Relaxed crystal structures

LiBaP (P-6m2), relaxed in PBE:
{"group": "P-6m2", "cell": {"a": 4.415, "c": 4.511}, "sites": [["Ba", "1a", 0, 0, 0], ["Li", "1f", "2/3", "1/3", 0.5], ["P", "1d", "1/3", "2/3", 0.5]]}

BaCuP (P63/mmc), relaxed in PBE:
{"group": "P6_3/mmc", "cell": {"a": 4.208, "c": 9.224}, "sites": [["Ba", "2a", 0, 0, 0], ["Cu", "2d", "1/3", "2/3", 0.75], ["P", "2c", "1/3", "2/3", 0.25]]}

RbMnP (P4/nmm), relaxed in PBE:
{"group": "P4/nmm", "origin": 1, "cell": {"a": 4.004, "c": 11.412}, "sites": [["Mn", "2a", 0, 0, 0], ["Rb", "2c", 0, 0.5, 0.7211], ["P", "2c", 0, 0.5, 0.1105]]}

SrMg2P2 (P-3m1), relaxed in PBE:
{"group": "P-3m1", "cell": {"a": 4.314, "c": 7.264}, "sites": [["Sr", "1a", 0, 0, 0], ["Mg", "2d", "1/3", "2/3", 0.6291], ["P", "2d", "1/3", "2/3", 0.2643]]}

NaSrP (P-62m), relaxed in PBE:
{"group": "P-62m", "cell": {"a": 7.698, "c": 4.495}, "sites": [["Sr", "3g", 0.5861, 0, 0.5], ["Na", "3f", 0.242, 0, 0], ["P", "1b", 0, 0, 0.5], ["P", "2c", "1/3", "2/3", 0]]}
